Relaxed structures: Fm-3m Au(111) on Ibam Ba2ZnSb2(010)

15 cells of Au(111) on 2 of Ba2ZnSb2(010), with [13-4] along [101]; the film is strained by −4.1% and −4.6% in the plane and +5.8% along its normal. The learned potential PET-MAD placed the film on the substrate, for up to three pairs of terminations. DFT then relaxed up to 6 Å on each side of the interface, with the rest of the substrate held and the rest of the film rigid, and the same atoms of each slab alone.

The interface (Au75Ba32Sb32Zn16), relaxed in r2SCAN+rVV10:
155
Lattice="6.9684 7.2047 0 -6.9684 7.2047 0 0 0 51.2" pbc="T T F"
Ba 0.003 5.69 6.553
Ba -3.479 8.738 6.554
Ba 3.49 8.738 6.554
Ba 0.003 12.895 6.553
Sb 0.005 2.134 6.899
Sb -3.48 5.096 6.899
Sb 3.488 5.096 6.899
Sb 0.005 9.339 6.899
Zn -1.739 3.614 8.471
Zn 1.747 3.612 8.47
Zn -1.739 10.819 8.471
Zn 1.747 10.817 8.47
Sb 0.005 5.089 9.989
Sb -3.478 9.333 9.987
Sb 3.49 9.333 9.987
Sb 0.005 12.294 9.989
Ba 0.007 1.453 10.398
Ba -3.482 5.762 10.401
Ba 3.486 5.762 10.401
Ba 0.007 8.658 10.398
Ba 0 5.066 13.569
Ba -3.484 9.344 13.569
Ba 3.484 9.344 13.569
Ba 0 12.271 13.569
Sb 0 1.48 13.943
Sb -3.484 5.725 13.943
Sb 3.484 5.725 13.943
Sb 0 8.684 13.943
Zn -5.226 7.205 15.508
Zn -1.742 7.205 15.508
Zn 1.742 7.205 15.508
Zn 5.226 7.205 15.508
Sb 0 5.725 17.073
Sb -3.484 8.684 17.073
Sb 3.484 8.684 17.073
Sb 0 12.93 17.073
Ba 0 2.139 17.447
Ba -3.484 5.066 17.447
Ba 3.484 5.066 17.447
Ba 0 9.344 17.447
Ba 0 5.741 20.656
Ba -3.484 8.668 20.656
Ba 3.484 8.668 20.656
Ba 0 12.946 20.656
Sb 0 2.123 21.029
Sb -3.484 5.082 21.029
Sb 3.484 5.082 21.029
Sb 0 9.328 21.029
Zn -1.742 3.602 22.595
Zn 1.742 3.602 22.595
Zn -1.742 10.807 22.595
Zn 1.742 10.807 22.595
Sb 0 5.082 24.16
Sb -3.484 9.327 24.16
Sb 3.484 9.328 24.16
Sb 0 12.287 24.16
Ba 0 1.464 24.534
Ba -3.484 5.741 24.534
Ba 3.484 5.741 24.534
Ba 0 8.668 24.534
Ba -0.03 5.076 27.695
Ba -3.519 9.336 27.691
Ba 3.459 9.345 27.709
Ba -0.04 12.28 27.715
Sb -0.029 1.481 28.07
Sb -3.526 5.724 28.11
Sb 3.442 5.734 28.07
Sb -0.033 8.695 28.106
Zn -5.28 7.214 29.662
Zn -1.775 7.204 29.662
Zn 1.713 7.209 29.659
Zn 5.191 7.21 29.653
Sb -0.032 5.709 31.145
Sb -3.529 8.715 31.126
Sb 3.482 8.729 31.17
Sb -0.078 12.913 31.203
Ba -0.002 2.155 31.588
Ba -3.529 5.11 31.65
Ba 3.404 5.056 31.571
Ba -0.028 9.322 31.644
Au 0.269 6.146 33.832
Au 5.871 6.128 33.8
Au -3.936 8.52 33.822
Au 4.401 8.528 33.803
Au -1.156 3.71 34.44
Au 1.656 3.719 34.418
Au -5.303 6.16 34.478
Au 1.644 8.505 34.511
Au -2.509 10.94 34.482
Au 0.265 10.957 34.525
Au 0.212 1.292 34.642
Au -2.492 6.143 34.573
Au 3.073 6.154 34.577
Au -1.173 8.517 34.586
Au 3.041 10.903 34.558
Au 0.29 4.596 36.931
Au 4.502 7.004 36.898
Au -1.113 2.187 37.048
Au 1.691 2.189 36.995
Au -6.681 6.974 37.049
Au -3.9 7.008 37
Au -1.099 6.975 37.049
Au 1.68 6.979 37.02
Au -2.51 9.388 37.032
Au 3.084 9.362 37.039
Au -1.115 11.807 36.999
Au -2.494 4.58 37.065
Au 3.075 4.589 37.055
Au 0.286 9.388 37.081
Au 1.68 11.792 37.056
Au -2.49 3.015 39.551
Au 0.297 3.015 39.551
Au -3.884 5.416 39.551
Au -1.097 5.417 39.551
Au 1.691 5.417 39.551
Au 4.478 5.417 39.551
Au -5.278 7.818 39.551
Au -2.49 7.818 39.551
Au 0.297 7.818 39.551
Au 3.084 7.818 39.551
Au 5.872 7.818 39.551
Au -3.884 10.22 39.551
Au -1.097 10.22 39.551
Au 1.691 10.22 39.551
Au 0.297 12.621 39.551
Au 0.298 1.41 42.078
Au -1.095 3.812 42.078
Au 1.692 3.812 42.078
Au -5.276 6.213 42.078
Au -2.489 6.213 42.078
Au 0.299 6.213 42.078
Au 3.086 6.213 42.078
Au 5.873 6.213 42.078
Au -3.883 8.615 42.078
Au -1.095 8.615 42.078
Au 1.692 8.615 42.078
Au 4.479 8.615 42.078
Au -2.489 11.016 42.078
Au 0.298 11.016 42.078
Au 3.086 11.016 42.078
Au -1.094 2.214 44.668
Au 1.694 2.214 44.668
Au -2.487 4.615 44.668
Au 0.3 4.615 44.668
Au 3.087 4.615 44.668
Au -6.668 7.017 44.668
Au -3.881 7.017 44.668
Au -1.094 7.017 44.668
Au 1.694 7.017 44.668
Au 4.481 7.017 44.668
Au -2.487 9.419 44.668
Au 0.3 9.419 44.668
Au 3.087 9.419 44.668
Au -1.094 11.82 44.668
Au 1.694 11.82 44.668

The strained slab of Fm-3m Au(111) alone (Au75), relaxed in r2SCAN+rVV10:
75
Lattice="6.9684 7.2047 0 -6.9684 7.2047 0 0 0 24" pbc="T T F"
Au 0.276 1.362 6.883
Au -1.117 3.763 6.876
Au 1.67 3.763 6.881
Au -5.298 6.164 6.88
Au -2.511 6.164 6.877
Au 0.276 6.164 6.881
Au 3.064 6.165 6.877
Au 5.852 6.165 6.876
Au -3.906 8.566 6.88
Au -1.117 8.566 6.877
Au 1.669 8.566 6.879
Au 4.458 8.567 6.877
Au -2.512 10.967 6.875
Au 0.276 10.966 6.88
Au 3.063 10.968 6.879
Au -1.114 2.182 9.474
Au 1.674 2.182 9.477
Au -2.507 4.584 9.476
Au 0.28 4.584 9.474
Au 3.067 4.584 9.479
Au -6.688 6.985 9.475
Au -3.901 6.986 9.475
Au -1.114 6.986 9.475
Au 1.673 6.986 9.476
Au 4.461 6.986 9.472
Au -2.507 9.387 9.474
Au 0.28 9.387 9.475
Au 3.067 9.388 9.473
Au -1.113 11.789 9.472
Au 1.674 11.789 9.476
Au -2.502 3.001 12.008
Au 0.286 3.001 12.008
Au -3.895 5.403 12.008
Au -1.108 5.403 12.008
Au 1.679 5.403 12.008
Au 4.467 5.403 12.008
Au -5.289 7.804 12.008
Au -2.502 7.804 12.008
Au 0.286 7.804 12.008
Au 3.073 7.804 12.008
Au 5.86 7.804 12.008
Au -3.895 10.206 12.008
Au -1.108 10.206 12.008
Au 1.679 10.206 12.008
Au 0.286 12.607 12.008
Au 0.287 1.396 14.535
Au -1.106 3.798 14.535
Au 1.681 3.798 14.535
Au -5.287 6.199 14.535
Au -2.5 6.199 14.535
Au 0.287 6.199 14.535
Au 3.075 6.199 14.535
Au 5.862 6.199 14.535
Au -3.894 8.601 14.535
Au -1.106 8.601 14.535
Au 1.681 8.601 14.535
Au 4.468 8.601 14.535
Au -2.5 11.002 14.535
Au 0.287 11.002 14.535
Au 3.075 11.002 14.535
Au -1.105 2.2 17.125
Au 1.682 2.2 17.125
Au -2.499 4.601 17.125
Au 0.289 4.601 17.125
Au 3.076 4.601 17.125
Au -6.68 7.003 17.125
Au -3.892 7.003 17.125
Au -1.105 7.003 17.125
Au 1.683 7.003 17.125
Au 4.47 7.003 17.125
Au -2.499 9.405 17.125
Au 0.289 9.405 17.125
Au 3.076 9.405 17.125
Au -1.105 11.806 17.125
Au 1.683 11.806 17.125
